Relaxed structures: amorphous W54Ir36Pt10

A learned potential made each cell by melting and quenching, and DFT then relaxed it at 0 K.

A cell of the glass, with its volume free (36 Ir, 10 Pt and 54 W atoms), relaxed in r2SCAN:
100
Lattice="11.6275 0 0 0 11.6275 0 0 0 11.6275" pbc="T T T"
W 7.345 4.185 0.071
W 7.577 10.002 0.306
Ir 5.515 2.388 0.391
W 0.285 1.172 0.532
Ir 9.375 2.492 0.687
W 1.417 5.516 0.839
Ir 9.697 11.412 0.787
W 2.708 2.657 0.961
Ir 4.528 4.745 1.08
Ir 6.216 7.96 1.061
Pt 3.64 7.207 1.23
W 9.857 5.001 1.334
W 10.89 7.346 1.456
W 7.364 1.168 1.767
W 4.203 0.709 2.045
W 0.14 3.247 2.013
Pt 2.822 9.928 1.97
W 0.037 10.114 2.026
W 6.941 5.742 2.073
Ir 8.614 8.301 2.147
Ir 5.688 10.208 2.437
Ir 1.491 7.637 2.57
W 1.397 0.593 2.817
Ir 8.231 3.467 2.932
W 10.06 1.245 3.049
W 5.451 3.156 2.957
W 2.58 4.365 3.032
W 8.216 10.706 3.05
Ir 0.121 5.487 3.399
Ir 4.586 5.839 3.515
Pt 9.09 6.067 3.755
Ir 10.782 8.339 3.813
W 4.14 8.387 3.811
W 6.711 7.594 3.908
Ir 6.098 0.769 4.102
W 3.351 2.185 4.247
Ir 0.674 2.941 4.41
Ir 1.656 9.524 4.381
W 3.807 11.028 4.372
W 10.928 10.828 4.636
W 6.78 4.982 4.746
Pt 2.091 6.846 4.958
W 8.742 8.753 5.192
Pt 6.184 9.883 5.177
W 10.013 4.132 5.326
Ir 1.452 0.487 5.425
Ir 8.029 2.431 5.352
W 8.378 11.563 5.491
Pt 5.401 2.837 5.724
Ir 10.548 1.539 5.819
W 3.187 4.519 5.781
Ir 4.639 6.837 5.978
Ir 0.554 5.073 6.227
W 11.302 7.649 6.214
Pt 8.467 6.407 6.42
W 3.719 9.461 6.541
W 5.218 0.295 6.727
W 1.505 2.551 6.915
Ir 1.077 9.846 6.883
W 6.605 8.106 7.133
Pt 10.006 10.001 7.231
W 6.072 4.926 7.279
W 8.416 3.788 7.57
Pt 1.995 7.364 7.647
Ir 7.306 10.417 7.627
Ir 2.856 0.268 7.757
Pt 8.922 1.103 7.84
W 0.056 0.371 7.934
W 3.818 2.92 7.899
W 10.896 3.119 8.101
W 10.374 5.796 8.14
Ir 6.459 2.068 8.175
Ir 3.801 5.504 8.268
W 4.511 7.959 8.602
Ir 1.242 4.899 8.755
W 9.143 8.042 8.764
W 0.041 8.531 9.015
Ir 7.603 5.921 9.087
W 5.044 10.639 9.053
W 2.42 9.728 9.199
Ir 1.609 1.766 9.784
W 5.595 3.855 9.797
Ir 8.852 10.767 9.778
Ir 6.808 8.469 9.896
W 4.145 1.425 10
Ir 10.287 1.496 10.062
Ir 9.426 4.261 10.171
W 2.515 6.805 10.259
W 7.572 1.374 10.422
Ir 0.174 10.885 10.353
Ir 3.029 4.182 10.508
W 11.272 6.353 10.57
W 5.221 6.377 10.711
W 0.203 3.68 10.931
W 10.079 8.992 11.206
W 4.271 9.152 11.229
W 8.428 6.801 11.45
W 2.602 11.373 11.456
Ir 1.234 8.703 11.592
Ir 5.557 11.435 11.573

A cell of the glass, with its volume free (36 Ir, 10 Pt and 54 W atoms), relaxed in r2SCAN:
100
Lattice="11.638 0 0 0 11.638 0 0 0 11.638" pbc="T T T"
W 4.14 0.365 0.125
Pt 9.619 10.932 0.074
Pt 1.572 10.681 0.189
Ir 8.782 1.839 0.31
Ir 6.022 2.167 0.363
W 3.481 5.93 0.45
W 1.416 1.677 0.65
W 10.313 6.231 0.853
W 3.694 9.214 0.887
Ir 5.896 7.342 0.992
W 11.242 9.041 0.955
W 8.397 8.569 1.074
W 1.388 4.184 1.329
W 7.328 11.562 1.309
W 1.121 6.926 1.497
W 5.557 4.695 1.602
Ir 3.654 2.7 1.94
Ir 9.549 3.855 1.925
W 8.108 6.058 2.311
W 6.28 9.585 2.402
Pt -0.001 11.478 2.356
W 2.835 0.298 2.47
W 7.301 2.926 2.451
Ir 3.61 7.196 2.736
Ir 5.452 0.775 2.798
W 1.592 9.34 2.758
Pt 0.015 2.472 2.865
W 9.344 10.317 2.853
W 10.387 7.669 3.213
Ir 11.37 5.145 3.361
Ir 4.02 9.956 3.446
W 9.326 1.143 3.515
W 2.559 4.912 3.554
W 5.971 7.093 3.563
Ir 1.274 7.169 4.082
W 4.736 3.253 4.202
Ir 8.024 8.396 4.168
Ir 2.324 2.144 4.286
Ir 6.711 4.798 4.339
W 9.436 3.597 4.534
W 7.131 10.941 4.631
Pt 7.011 1.954 4.839
W 11.337 9.601 4.876
Pt 1.886 11.158 4.854
Ir 9.127 6.092 5.113
W 4.599 0.416 5.271
W 11.433 1.265 5.26
W 0.508 3.858 5.445
Ir 4.42 6.289 5.391
W 2.842 8.679 5.434
Ir 5.494 9.025 5.439
Ir 9.482 11.07 5.734
W 11.254 7.117 5.976
Ir 3.154 4.033 6.089
W 6.876 6.819 6.317
Ir 9.11 1.935 6.621
W 7.355 3.88 6.633
Ir 2.04 6.367 6.584
W 2.416 1.556 6.824
Ir 5.196 2.358 6.885
Pt 7.754 9.33 6.905
W 6.979 0.423 7.242
Ir 10.07 4.543 7.237
W 3.473 10.632 7.163
Pt 0.73 11.192 7.338
Ir 10.472 9.213 7.502
W 4.316 7.874 7.576
Ir 11.455 2.131 7.826
W 5.08 5.086 7.764
W 9.082 7.098 7.811
W 1.066 4.312 7.947
W 1.685 8.79 7.961
Ir 0.16 6.718 8.472
Ir 5.745 10.139 8.477
Ir 9.405 11.583 8.483
Ir 3.412 3.192 8.646
Ir 7.695 5.149 8.76
W 6.556 7.57 8.977
W 2.966 6.064 9.126
W 4.645 0.802 9.221
W 9.028 2.523 9.253
W 1.995 0.67 9.446
Pt 6.238 2.932 9.373
W 8.407 9.466 9.652
W 11.514 10.207 9.707
W 10.038 5.329 9.798
Ir 3.449 10.095 9.908
W 7.211 0.416 10.175
W 1.243 3.028 10.2
Ir 11.004 1.097 10.339
Ir 5.581 5.418 10.415
Ir 10.305 7.916 10.367
Ir 4.353 7.728 10.475
W 1.598 8.145 10.529
Pt 0.885 5.594 10.825
Ir 8.024 6.682 11.022
W 3.792 3.435 11.148
W 6.043 9.774 11.099
Ir 10.651 3.556 11.326
W 7.755 4.176 11.395

A cell of the glass, with its volume free (36 Ir, 10 Pt and 54 W atoms), relaxed in r2SCAN:
100
Lattice="11.667 0 0 0 11.667 0 0 0 11.667" pbc="T T T"
Ir 4.579 4.573 0.012
W 2.529 1.04 0.093
W 4.294 7.769 0.103
W 6.419 11.661 0.063
W 9.522 0.616 0.218
Ir 0.014 1.989 0.643
Ir 1.384 7.829 0.631
W 9.338 3.571 0.744
W 4.932 2.072 0.926
W 6.567 8.846 0.924
Ir 4.18 10.618 0.982
Pt 2.208 3.526 1.091
Ir 10.87 6.246 1.066
Ir 7.531 1.592 1.676
Pt 6.739 4.114 1.723
Ir 3.186 6.069 1.849
W 8.397 6.153 1.761
Ir 8.379 10.525 1.89
W 11.487 4.068 2.203
W 9.987 8.54 2.255
W 0.766 9.722 2.293
W 3.896 8.441 2.622
Ir 0.778 0.511 2.676
Ir 10.068 1.822 2.684
W 3.283 1.46 2.806
W 4.383 4.017 2.76
W 5.785 6.426 2.822
W 1.025 6.723 2.982
W 5.661 11.454 2.983
Ir 2.998 10.663 3.534
W 8.587 3.85 3.562
Pt 6.36 8.967 3.572
W 1.781 4.097 3.791
W 10.237 5.978 3.815
W 8.237 0.454 3.92
W 6.102 2.27 3.878
W 7.911 6.812 4.486
Ir 11.246 8.474 4.475
W 3.559 5.889 4.641
Pt 8.832 9.609 4.579
Ir 2.17 8.27 4.776
W 10.926 3.365 4.867
Ir 10.647 0.709 5.018
Ir 6.305 4.68 4.972
Pt 1.676 1.485 5.051
W 0.868 10.636 5.097
Ir 4.394 0.666 5.189
W 3.808 3.185 5.242
Ir 5.561 7.268 5.516
W 4.305 9.544 5.454
Pt 0.667 5.922 5.6
Ir 6.572 10.858 5.618
Ir 7.912 2.459 5.81
Ir 8.924 4.836 6.037
W 9.93 7.307 6.364
W 1.189 3.521 6.61
W 8.683 0.063 6.679
Ir 10.557 9.991 6.704
W 7.473 8.648 6.781
W 2.996 7.046 6.971
W 6.047 1.587 7.234
W 10.206 2.315 7.245
Pt 2.195 9.683 7.198
Ir 3.649 4.586 7.339
W 0.566 0.411 7.465
W 3.258 1.842 7.51
W 6.043 5.8 7.539
Ir 4.522 11.059 7.532
Ir 0.415 7.487 7.757
Ir 4.88 8.426 7.935
W 10.685 4.839 8.241
Pt 8.361 6.33 8.206
Ir 8.144 3.6 8.399
W 6.849 10.543 8.472
W 1.605 5.323 8.702
Ir 5.469 3.497 8.754
W 9.462 8.679 8.82
W 9.845 11.444 8.941
Ir 0.887 2.692 8.989
Ir 0.27 9.67 9.17
W 2.508 11.616 9.2
Ir 7.726 1.123 9.538
Ir 4.336 6.256 9.45
W 2.613 8.254 9.617
W 6.721 7.928 9.72
Pt 4.911 1.062 9.861
W 10.025 2.518 9.938
W 3.147 3.101 10.06
W 11.382 7.169 10.236
W 4.687 9.932 10.151
Ir 0.176 0.398 10.303
W 9.079 5.344 10.489
Ir 8.171 10.145 10.725
W 7.151 3.343 10.892
Ir 0.034 4.404 10.896
W 2.237 5.704 11.135
Ir 8.962 7.769 11.445
Pt 1.795 10.204 11.36
Ir 6.573 6.218 11.611
W 10.752 9.849 11.621

A cell of the glass, with its volume free (36 Ir, 10 Pt and 54 W atoms), relaxed in r2SCAN:
100
Lattice="11.6284 0 0 0 11.6284 0 0 0 11.6284" pbc="T T T"
Ir 5.003 9.641 0.03
Pt 7.145 4.841 0.32
Pt 9.4 3.396 0.424
Pt 3.328 0.655 0.57
Ir 7.701 1.403 0.849
W 6.076 7.254 0.804
Ir 0.464 7.692 0.767
W 9.727 8.66 0.824
Pt 2.451 9.502 0.85
W 10.429 5.703 1.023
W 0.417 3.251 1.272
W 0.868 0.585 1.454
W 5.256 2.552 1.451
Ir 3.267 6.847 1.525
Ir 7.302 9.45 1.644
W 3.023 4.06 1.948
W 9.625 11.373 1.94
Ir 5.466 11.488 1.931
W 8.339 6.654 2.316
W 7.705 3.658 2.521
W 1.033 5.762 2.494
W 4.62 8.898 2.548
W 5.429 5.419 2.612
W 0.287 9.786 2.584
W 10.035 2.193 2.933
Ir 2.53 1.872 3.143
W 2.938 10.95 3.06
Ir 10.882 7.407 3.271
Ir 6.833 1.473 3.563
Ir 2.199 8.316 3.59
Ir 9.823 4.906 3.719
W 9.192 9.4 3.656
W 6.669 10.513 3.922
W 0.187 0.431 3.985
W 4.765 3.237 4.028
Ir 0.648 3.558 3.983
W 6.774 7.876 3.976
Pt 2.884 5.399 4.242
Ir 9.102 0.166 4.622
W 7.087 5.075 4.625
W 4.529 0.674 4.824
Ir 4.63 7.05 5.043
Ir 8.709 2.906 5.057
W 4.405 9.619 5.216
W 9.034 7.287 5.279
Ir 11.484 9.257 5.294
W 0.029 5.871 5.38
W 2.003 10.669 5.607
Ir 1.818 1.778 5.714
Ir 6.317 2.504 5.93
W 1.901 7.586 5.988
W 10.991 2.848 6.081
Ir 6.917 11.528 6.209
Pt 4.735 4.587 6.326
W 6.6 8.922 6.543
Ir 11.234 0.226 6.552
Ir 2.08 4.636 6.622
W 8.915 5.052 6.7
W 9.262 9.914 6.681
Ir 6.642 6.374 6.75
W 3.875 2.196 7.051
Pt 8.826 1.288 7.304
Ir 10.829 7.465 7.396
W 4.523 11.13 7.498
W 4.238 6.842 7.688
W 1.882 0.319 7.92
Pt 11.27 4.816 7.858
Ir 2.861 9.116 7.861
W 0.337 9.637 8.078
Pt 6.788 3.953 8.206
W 8.243 7.577 8.272
Ir 6.254 1.335 8.368
W 1.756 6.412 8.52
Ir 11 2.192 8.63
W 7.639 10.683 8.629
W 1.762 3.221 8.75
Ir 5.408 8.956 8.87
W 4.044 4.478 9.083
W 10.315 11.434 9.141
W 9.04 4.677 9.445
Ir 3.909 1.397 9.568
W 6.251 6.213 9.6
Ir 9.886 8.932 9.69
W 8.379 2.058 9.851
W 11.092 6.628 9.995
W 3.198 10.559 10.032
Ir 1.455 8.481 10.158
Ir 1.309 0.883 10.342
W 3.818 7.444 10.405
Ir 11.505 4.081 10.487
Ir 5.921 2.842 10.571
W 7.207 8.853 10.616
W 6.116 0.15 10.756
Ir 8.598 6.763 11.017
W 2.569 3.038 11.244
W 1.845 5.699 11.184
Ir 8.663 10.894 11.179
Pt 10.542 1.195 11.422
Ir 11.543 10.308 11.526
W 4.581 5.023 11.585

A cell of the glass, with its volume free (36 Ir, 10 Pt and 54 W atoms), relaxed in r2SCAN:
100
Lattice="11.6261 0 0 0 11.6261 0 0 0 11.6261" pbc="T T T"
W 8.367 8.424 0.163
Ir 4.852 2.695 0.405
W 10.564 9.95 0.37
W 3.244 0.633 0.627
Ir 1.033 2.487 0.697
W 7.144 4.245 0.701
W 11.333 6.984 0.929
Ir 5.588 8.345 0.948
Pt 10.229 0.758 1.179
W 4.889 5.67 1.319
Ir 7.181 1.629 1.389
Ir 7.541 6.548 1.771
W 2.592 7.049 1.768
Ir 3.036 9.712 1.786
W 5.681 10.869 1.849
Pt 9.921 4.632 1.885
W 1.135 11.622 2.134
Pt 1.024 4.796 2.192
W 2.888 2.645 2.547
Ir 9.525 8.548 2.46
W 0.588 8.878 2.633
W 8.209 10.946 2.642
Ir 5.31 3.562 2.836
W 11.444 2.359 2.919
W 8.926 1.984 3.242
Ir 6.807 8.655 3.32
W 3.863 0.182 3.456
Ir 7.776 4.338 3.509
Ir 11.085 6.605 3.506
Ir 3.328 5.167 3.63
W 4.257 8.466 3.617
W 6.249 1.297 3.788
Ir 5.821 6.125 3.818
W 10.676 11.007 3.78
W 8.628 6.641 4.235
Ir 2.085 10.027 4.378
Pt 1.935 7.285 4.52
W 10.166 4.178 4.611
W 1.447 0.903 4.712
Ir 1.267 3.454 4.707
Ir 3.945 2.487 4.994
W 8.756 9.275 4.97
W 5.83 10.315 5.062
Ir 11.383 8.741 5.305
W 8.353 0.18 5.402
W 10.704 1.546 5.527
W 5.925 4.104 5.496
Ir 8.128 2.789 5.663
W 4.275 6.45 5.847
W 11.269 6.06 6.003
W 6.902 7.475 6.103
Pt 3.764 8.948 6.332
Pt 3.498 0.175 6.356
W 6.068 0.936 6.395
Ir 2.053 5.315 6.389
Ir 8.684 5.359 6.777
W 1.303 10.164 6.905
Ir 10.127 10.606 6.909
Ir 11.466 3.582 7.028
W 2.155 2.401 7.104
W 7.411 9.762 7.289
W 9.965 8.075 7.435
Ir 4.11 3.934 7.455
W 0.957 7.484 7.733
Pt 0.11 0.819 7.815
Ir 6.142 5.619 7.824
W 6.66 3.033 7.867
W 4.926 10.542 8.223
W 9.375 2.618 8.321
W 3.451 6.289 8.399
Ir 5.34 8.019 8.546
Ir 7.396 0.426 8.675
W 4.613 1.593 8.668
Ir 7.949 7.323 8.712
W 10.604 5.41 8.78
Pt 1.611 4.507 8.909
W 2.542 0.066 9.048
Ir 2.679 8.981 9.012
W 0.094 10.064 9.199
W 8.023 4.611 9.41
Ir 9.032 9.848 9.403
W 0.052 2.584 9.735
W 9.888 0.598 10.03
W 5.013 4.308 10.093
W 10.589 7.762 10.06
Ir 2.814 2.437 10.214
W 6.583 9.551 10.173
W 7.092 2.273 10.415
W 1.372 6.773 10.387
W 6.497 6.555 10.74
Ir 5.42 0.234 10.761
Pt 3.928 7.128 10.879
Pt 0.8 0.191 11.062
W 3.953 9.795 11.086
W 11.553 4.704 11.252
Ir 9.152 5.905 11.263
Ir 9.446 2.963 11.36
Ir 1.289 9.066 11.51
Ir 2.699 4.759 11.587
Ir 7.955 11.232 11.591

A cell of the glass, with its volume free (36 Ir, 10 Pt and 54 W atoms), relaxed in r2SCAN:
100
Lattice="11.6305 0 0 0 11.6305 0 0 0 11.6305" pbc="T T T"
W 2.419 4.22 0.115
Ir 6.016 9.711 0.223
W 0.385 1.949 0.299
Ir 3.184 6.783 0.325
Ir 10.004 8.184 0.321
W 0.952 8.649 0.282
W 5.226 2.939 0.609
W 6.082 6.828 0.554
Ir 11.052 10.762 0.628
W 9.258 1.493 0.798
W 0.174 6.258 0.854
Pt 3.413 9.477 0.85
Ir 10.514 3.909 1.223
W 4.591 0.374 1.297
Pt 7.778 3.74 1.309
W 1.92 0.074 1.481
Ir 8.855 6.198 1.67
Ir 2.86 2.453 1.975
W 4.387 5.088 2.012
W 7.704 8.473 1.969
Ir 6.937 1.296 2.285
Pt 8.822 10.898 2.297
Ir 1.825 5.194 2.521
W 2.075 7.762 2.568
W 11.095 0.693 2.741
Ir 4.72 7.907 2.655
W 10.399 8.204 2.811
Ir 5.984 10.37 2.795
Ir 0.7 9.914 2.929
Ir 6.613 6.015 3.057
W 9.451 2.684 3.325
W 6.01 3.454 3.322
Ir 0.444 3.11 3.391
W 10.703 5.616 3.421
W 3.382 10.375 3.456
Ir 4.749 1.023 3.948
W 2.01 1.018 4.06
Pt 3.452 3.527 4.337
Ir 8.659 7.134 4.421
Pt 10.249 10.358 4.529
W 7.681 11.285 4.514
W 3.442 6.373 4.596
Ir 8.205 4.529 4.73
Pt 0.74 7.728 4.807
W 6.035 7.62 5.012
Ir 7.095 2.015 5.094
W 1.123 5.042 5.142
Ir 11.171 1.313 5.278
Ir 5.572 4.96 5.436
Pt 5.649 10.105 5.437
Ir 1.131 10.522 5.412
Ir 3.278 8.748 5.575
W 10.465 3.719 5.696
Ir 8.351 9.234 5.981
Ir 3.505 11.58 6.08
W 10.439 6.479 6.288
Pt 1.789 2.34 6.53
W 4.64 2.372 6.524
Ir 9.009 0.328 6.624
W 3.145 4.781 6.768
W 10.969 9.001 6.828
W 7.531 6.004 6.879
Ir 6.229 0.409 7.162
W 1.813 7.133 7.186
W 7.634 3.198 7.268
Ir 4.729 6.913 7.333
W 11.621 0.056 7.684
W 0.529 4.507 7.797
W 6.799 8.475 7.792
W 4.46 9.673 7.831
W 1.88 9.935 7.783
Ir 10.251 2.305 7.856
W 5.449 4.371 8.188
Ir 9.51 4.87 8.224
W 2.95 0.784 8.384
Ir 9.295 7.516 8.498
W 8.93 10.21 8.463
W 8.064 1.208 9.035
W 2.965 3.406 9.006
W 5.29 1.846 9.2
Ir 0.802 2.041 9.309
W 0.007 6.902 9.267
W 2.646 5.934 9.445
W 6.484 10.576 9.405
W 6.989 6.107 9.469
Ir 2.393 8.488 9.745
W 11.016 9.465 9.773
W 4.922 8.017 10.026
Ir 10.362 0.485 10.059
W 9.763 3.094 10.307
Pt 7.145 3.541 10.257
W 4.009 10.864 10.28
Ir 0.291 4.519 10.42
W 1.379 11.199 10.411
W 7.801 8.259 10.526
Ir 4.835 5.028 10.753
W 9.35 5.718 10.826
Ir 3.026 1.665 11.066
Pt 6.688 0.828 11.317
W 8.599 10.572 11.289
